Relaxed structures from a DFT study of IrF6 adsorbed on Ir(111) precovered with 11.6 Al per nm²

They can include metastable forms and reference structures, such as a clean host or a free molecule. Learned potentials proposed many of the starting structures, and made any amorphous part.

A slab (Al12F6Ir97), relaxed in rev-vdW-DF2 with the first 64 atoms held:
115
Lattice="10.9144 0 0 -5.4572 9.4522 0 0 0 30" pbc="T T F"
Ir 1.364 0.788 6
Ir 4.093 0.788 6
Ir 6.822 0.788 6
Ir 9.55 0.788 6
Ir 0 3.151 6
Ir 2.729 3.151 6
Ir 5.457 3.151 6
Ir 8.186 3.151 6
Ir -1.364 5.514 6
Ir 1.364 5.514 6
Ir 4.093 5.514 6
Ir 6.822 5.514 6
Ir -2.729 7.877 6
Ir 0 7.877 6
Ir 2.729 7.877 6
Ir 5.457 7.877 6
Ir 0 0 8.228
Ir 2.729 0 8.228
Ir 5.457 0 8.228
Ir 8.186 0 8.228
Ir -1.364 2.363 8.228
Ir 1.364 2.363 8.228
Ir 4.093 2.363 8.228
Ir 6.822 2.363 8.228
Ir -2.729 4.726 8.228
Ir 0 4.726 8.228
Ir 2.729 4.726 8.228
Ir 5.457 4.726 8.228
Ir -4.093 7.089 8.228
Ir -1.364 7.089 8.228
Ir 1.364 7.089 8.228
Ir 4.093 7.089 8.228
Ir 0 1.575 10.456
Ir 2.729 1.575 10.456
Ir 5.457 1.575 10.456
Ir 8.186 1.575 10.456
Ir -1.364 3.938 10.456
Ir 1.364 3.938 10.456
Ir 4.093 3.938 10.456
Ir 6.822 3.938 10.456
Ir -2.729 6.301 10.456
Ir 0 6.301 10.456
Ir 2.729 6.301 10.456
Ir 5.457 6.301 10.456
Ir -4.093 8.665 10.456
Ir -1.364 8.665 10.456
Ir 1.364 8.665 10.456
Ir 4.093 8.665 10.456
Ir 1.364 0.788 12.684
Ir 4.093 0.788 12.684
Ir 6.822 0.788 12.684
Ir 9.55 0.788 12.684
Ir 0 3.151 12.684
Ir 2.729 3.151 12.684
Ir 5.457 3.151 12.684
Ir 8.186 3.151 12.684
Ir -1.364 5.514 12.684
Ir 1.364 5.514 12.684
Ir 4.093 5.514 12.684
Ir 6.822 5.514 12.684
Ir -2.729 7.877 12.684
Ir 0 7.877 12.684
Ir 2.729 7.877 12.684
Ir 5.457 7.877 12.684
Ir 0 0 14.86
Ir 2.736 -0.001 14.879
Ir 5.453 0.01 14.883
Ir -1.351 2.361 14.886
Ir 1.378 2.37 14.917
Ir 4.091 2.363 14.903
Ir 6.816 2.366 14.895
Ir 0.019 4.727 14.897
Ir 2.735 4.722 14.943
Ir 5.456 4.727 14.903
Ir 8.174 4.725 14.883
Ir -4.088 7.084 14.88
Ir -1.363 7.088 14.889
Ir 1.373 7.071 14.897
Ir 4.094 7.074 14.917
Ir 2.737 9.442 14.886
Ir -0.003 1.557 17.131
Ir 8.21 1.561 17.122
Ir -1.348 3.929 17.072
Ir 0.015 6.293 17.115
Ir -4.112 8.675 17.075
Ir 1.383 8.654 17.072
Ir 4.106 8.676 17.13
Ir 2.731 1.557 17.164
Ir 5.47 1.573 17.168
Ir 4.119 3.921 17.172
Ir 6.829 3.928 17.168
Ir -2.705 6.282 17.159
Ir 5.475 6.31 17.163
Ir -1.335 8.655 17.159
Ir 1.354 3.907 17.408
Ir 2.752 6.323 17.412
Al 2.613 0.013 19.111
Al 4.356 5.389 19.148
Al 6.752 7.186 19.114
Al 9.565 0.777 19.204
Al 6.897 2.32 19.158
Al 2.954 2.997 19.153
Al -0.254 3.1 19.191
Al -2.623 4.619 19.168
Al 1.172 5.626 19.212
Al -1.301 7.054 19.195
Al 2.646 8.115 19.194
Al 0.15 9.413 19.168
F 3.182 2.336 20.744
F 4.975 5.419 20.766
F 1.421 5.435 20.912
Ir 3.218 4.377 21.616
F 4.683 3.516 22.448
F 1.785 3.518 22.512
F 3.256 6.042 22.521

A slab (Al12F6Ir97), relaxed in rev-vdW-DF2 with the first 64 atoms held:
115
Lattice="10.9144 0 0 -5.4572 9.4522 0 0 0 30" pbc="T T F"
Ir 1.364 0.788 6
Ir 4.093 0.788 6
Ir 6.822 0.788 6
Ir 9.55 0.788 6
Ir 0 3.151 6
Ir 2.729 3.151 6
Ir 5.457 3.151 6
Ir 8.186 3.151 6
Ir -1.364 5.514 6
Ir 1.364 5.514 6
Ir 4.093 5.514 6
Ir 6.822 5.514 6
Ir -2.729 7.877 6
Ir 0 7.877 6
Ir 2.729 7.877 6
Ir 5.457 7.877 6
Ir 0 0 8.228
Ir 2.729 0 8.228
Ir 5.457 0 8.228
Ir 8.186 0 8.228
Ir -1.364 2.363 8.228
Ir 1.364 2.363 8.228
Ir 4.093 2.363 8.228
Ir 6.822 2.363 8.228
Ir -2.729 4.726 8.228
Ir 0 4.726 8.228
Ir 2.729 4.726 8.228
Ir 5.457 4.726 8.228
Ir -4.093 7.089 8.228
Ir -1.364 7.089 8.228
Ir 1.364 7.089 8.228
Ir 4.093 7.089 8.228
Ir 0 1.575 10.456
Ir 2.729 1.575 10.456
Ir 5.457 1.575 10.456
Ir 8.186 1.575 10.456
Ir -1.364 3.938 10.456
Ir 1.364 3.938 10.456
Ir 4.093 3.938 10.456
Ir 6.822 3.938 10.456
Ir -2.729 6.301 10.456
Ir 0 6.301 10.456
Ir 2.729 6.301 10.456
Ir 5.457 6.301 10.456
Ir -4.093 8.665 10.456
Ir -1.364 8.665 10.456
Ir 1.364 8.665 10.456
Ir 4.093 8.665 10.456
Ir 1.364 0.788 12.684
Ir 4.093 0.788 12.684
Ir 6.822 0.788 12.684
Ir 9.55 0.788 12.684
Ir 0 3.151 12.684
Ir 2.729 3.151 12.684
Ir 5.457 3.151 12.684
Ir 8.186 3.151 12.684
Ir -1.364 5.514 12.684
Ir 1.364 5.514 12.684
Ir 4.093 5.514 12.684
Ir 6.822 5.514 12.684
Ir -2.729 7.877 12.684
Ir 0 7.877 12.684
Ir 2.729 7.877 12.684
Ir 5.457 7.877 12.684
Ir 2.739 0.001 14.882
Ir 5.452 0.017 14.898
Ir 8.193 0.002 14.895
Ir 10.909 0.003 14.868
Ir 1.376 2.359 14.889
Ir 4.107 2.36 14.921
Ir 6.808 2.372 14.919
Ir 9.551 2.356 14.895
Ir 0.014 4.717 14.895
Ir 2.74 4.72 14.906
Ir 5.468 4.716 14.921
Ir 8.168 4.722 14.897
Ir -1.362 7.088 14.861
Ir 1.38 7.082 14.896
Ir 4.104 7.08 14.891
Ir 6.826 7.08 14.881
Ir 8.214 1.559 17.131
Ir -1.342 3.928 17.083
Ir -2.693 6.303 17.129
Ir 0.016 6.292 17.095
Ir -1.348 8.634 17.132
Ir -4.113 8.678 17.075
Ir 1.384 8.651 17.084
Ir 0.008 1.572 17.163
Ir 2.699 1.562 17.155
Ir 1.365 3.93 17.188
Ir 4.065 3.954 17.166
Ir 2.736 6.305 17.19
Ir 5.456 6.334 17.159
Ir 4.1 8.66 17.162
Ir 5.456 1.556 17.319
Ir 6.838 3.95 17.322
Al 3.811 2.506 19.143
Al 5.186 4.899 19.147
Al -4.147 7.206 19.117
Al -2.857 9.447 19.12
Al 9.575 0.774 19.185
Al 7.002 2.259 19.157
Al -0.073 3.174 19.193
Al -2.51 4.723 19.167
Al 1.3 5.551 19.189
Al -1.229 7.011 19.206
Al 2.673 7.929 19.193
Al 0.11 9.268 19.171
F 3.043 2.607 20.708
F 4.724 5.544 20.707
F 6.647 2.479 20.837
Ir 4.828 3.533 21.567
F 4.816 1.851 22.445
F 6.279 4.383 22.448
F 3.399 4.353 22.486

A slab (Al12F6Ir97), relaxed in rev-vdW-DF2 with the first 64 atoms held:
115
Lattice="10.9144 0 0 -5.4572 9.4522 0 0 0 30" pbc="T T F"
Ir 1.364 0.788 6
Ir 4.093 0.788 6
Ir 6.822 0.788 6
Ir 9.55 0.788 6
Ir 0 3.151 6
Ir 2.729 3.151 6
Ir 5.457 3.151 6
Ir 8.186 3.151 6
Ir -1.364 5.514 6
Ir 1.364 5.514 6
Ir 4.093 5.514 6
Ir 6.822 5.514 6
Ir -2.729 7.877 6
Ir 0 7.877 6
Ir 2.729 7.877 6
Ir 5.457 7.877 6
Ir 0 0 8.228
Ir 2.729 0 8.228
Ir 5.457 0 8.228
Ir 8.186 0 8.228
Ir -1.364 2.363 8.228
Ir 1.364 2.363 8.228
Ir 4.093 2.363 8.228
Ir 6.822 2.363 8.228
Ir -2.729 4.726 8.228
Ir 0 4.726 8.228
Ir 2.729 4.726 8.228
Ir 5.457 4.726 8.228
Ir -4.093 7.089 8.228
Ir -1.364 7.089 8.228
Ir 1.364 7.089 8.228
Ir 4.093 7.089 8.228
Ir 0 1.575 10.456
Ir 2.729 1.575 10.456
Ir 5.457 1.575 10.456
Ir 8.186 1.575 10.456
Ir -1.364 3.938 10.456
Ir 1.364 3.938 10.456
Ir 4.093 3.938 10.456
Ir 6.822 3.938 10.456
Ir -2.729 6.301 10.456
Ir 0 6.301 10.456
Ir 2.729 6.301 10.456
Ir 5.457 6.301 10.456
Ir -4.093 8.665 10.456
Ir -1.364 8.665 10.456
Ir 1.364 8.665 10.456
Ir 4.093 8.665 10.456
Ir 1.364 0.788 12.684
Ir 4.093 0.788 12.684
Ir 6.822 0.788 12.684
Ir 9.55 0.788 12.684
Ir 0 3.151 12.684
Ir 2.729 3.151 12.684
Ir 5.457 3.151 12.684
Ir 8.186 3.151 12.684
Ir -1.364 5.514 12.684
Ir 1.364 5.514 12.684
Ir 4.093 5.514 12.684
Ir 6.822 5.514 12.684
Ir -2.729 7.877 12.684
Ir 0 7.877 12.684
Ir 2.729 7.877 12.684
Ir 5.457 7.877 12.684
Ir 0.014 0.003 14.908
Ir 2.726 0.006 14.895
Ir 5.444 0.011 14.873
Ir 8.197 -0.001 14.888
Ir 1.371 2.341 14.923
Ir -1.353 2.359 14.907
Ir 4.092 2.362 14.894
Ir 6.827 2.355 14.905
Ir 0.003 4.716 14.901
Ir 2.727 4.721 14.89
Ir 5.469 4.729 14.872
Ir 8.184 4.721 14.894
Ir -4.092 7.092 14.897
Ir -1.359 7.094 14.888
Ir 1.368 7.072 14.903
Ir 4.088 7.088 14.899
Ir 8.224 1.543 17.142
Ir 5.451 1.563 17.144
Ir -1.351 3.927 17.14
Ir 1.37 3.923 17.128
Ir 4.1 3.954 17.077
Ir -2.708 6.304 17.125
Ir 5.443 6.325 17.112
Ir 4.079 8.649 17.129
Ir -1.355 8.676 17.129
Ir 1.362 8.661 17.066
Ir 6.831 3.92 17.178
Ir 0.015 6.28 17.173
Ir -4.069 8.674 17.169
Ir 2.757 1.575 17.257
Ir 2.728 6.301 17.261
Ir 0.006 1.563 17.365
Al 6.909 2.216 19.12
Al 5.4 4.817 19.085
Al 6.748 7.129 19.128
Al 2.58 7.97 19.14
Al 0.063 9.414 19.148
Al 1.469 0.675 19.25
Al 3.095 3.225 19.151
Al -2.682 4.748 19.175
Al 1.274 5.523 19.224
Al -1.304 7.132 19.157
Al 9.565 0.59 19.287
Al -0.332 3.162 19.297
F 4.536 3.856 20.335
F -5.384 9.394 20.296
F 9.53 2.027 20.418
F 1.952 1.514 20.789
Ir 1.455 3.593 20.846
F 1.171 5.629 21.059
F 1.665 3.374 22.767

A slab (Al12Ir96), relaxed in rev-vdW-DF2 with the first 64 atoms held:
108
Lattice="10.9144 0 0 -5.4572 9.4522 0 0 0 30" pbc="T T F"
Ir 1.364 0.788 6
Ir 4.093 0.788 6
Ir 6.822 0.788 6
Ir 9.55 0.788 6
Ir 0 3.151 6
Ir 2.729 3.151 6
Ir 5.457 3.151 6
Ir 8.186 3.151 6
Ir -1.364 5.514 6
Ir 1.364 5.514 6
Ir 4.093 5.514 6
Ir 6.822 5.514 6
Ir -2.729 7.877 6
Ir 0 7.877 6
Ir 2.729 7.877 6
Ir 5.457 7.877 6
Ir 0 0 8.228
Ir 2.729 0 8.228
Ir 5.457 0 8.228
Ir 8.186 0 8.228
Ir -1.364 2.363 8.228
Ir 1.364 2.363 8.228
Ir 4.093 2.363 8.228
Ir 6.822 2.363 8.228
Ir -2.729 4.726 8.228
Ir 0 4.726 8.228
Ir 2.729 4.726 8.228
Ir 5.457 4.726 8.228
Ir -4.093 7.089 8.228
Ir -1.364 7.089 8.228
Ir 1.364 7.089 8.228
Ir 4.093 7.089 8.228
Ir 0 1.575 10.456
Ir 2.729 1.575 10.456
Ir 5.457 1.575 10.456
Ir 8.186 1.575 10.456
Ir -1.364 3.938 10.456
Ir 1.364 3.938 10.456
Ir 4.093 3.938 10.456
Ir 6.822 3.938 10.456
Ir -2.729 6.301 10.456
Ir 0 6.301 10.456
Ir 2.729 6.301 10.456
Ir 5.457 6.301 10.456
Ir -4.093 8.665 10.456
Ir -1.364 8.665 10.456
Ir 1.364 8.665 10.456
Ir 4.093 8.665 10.456
Ir 1.364 0.788 12.684
Ir 4.093 0.788 12.684
Ir 6.822 0.788 12.684
Ir 9.55 0.788 12.684
Ir 0 3.151 12.684
Ir 2.729 3.151 12.684
Ir 5.457 3.151 12.684
Ir 8.186 3.151 12.684
Ir -1.364 5.514 12.684
Ir 1.364 5.514 12.684
Ir 4.093 5.514 12.684
Ir 6.822 5.514 12.684
Ir -2.729 7.877 12.684
Ir 0 7.877 12.684
Ir 2.729 7.877 12.684
Ir 5.457 7.877 12.684
Ir 0.001 -0.001 14.887
Ir 5.452 0.003 14.893
Ir -1.356 2.361 14.896
Ir 1.368 2.364 14.897
Ir 4.094 2.357 14.881
Ir 6.817 2.365 14.892
Ir 0.004 4.729 14.887
Ir 2.736 4.722 14.916
Ir 5.463 4.728 14.881
Ir 8.181 4.729 14.893
Ir -4.084 7.093 14.887
Ir -1.372 7.093 14.895
Ir 1.364 7.084 14.887
Ir 4.094 7.086 14.897
Ir -2.728 9.442 14.887
Ir 2.734 9.446 14.896
Ir 2.738 1.577 17.109
Ir 8.205 1.564 17.121
Ir -1.343 3.931 17.102
Ir 4.119 3.924 17.133
Ir 0.019 6.29 17.094
Ir 5.46 6.292 17.109
Ir 1.381 8.65 17.102
Ir -4.108 8.673 17.135
Ir 0.004 1.565 17.159
Ir 5.466 1.578 17.158
Ir 1.376 3.922 17.245
Ir 6.823 3.929 17.158
Ir -2.723 6.288 17.214
Ir 2.748 6.3 17.244
Ir -1.35 8.666 17.214
Ir 4.104 8.666 17.159
Al 2.57 0.136 19.175
Al 9.518 0.806 19.188
Al 6.872 2.334 19.16
Al 2.928 2.99 19.197
Al -0.13 3.156 19.21
Al -2.65 4.614 19.179
Al 4.329 5.421 19.197
Al 1.235 5.589 19.23
Al -1.239 7.017 19.197
Al 6.626 7.158 19.175
Al 2.659 7.987 19.21
Al 0.137 9.44 19.179
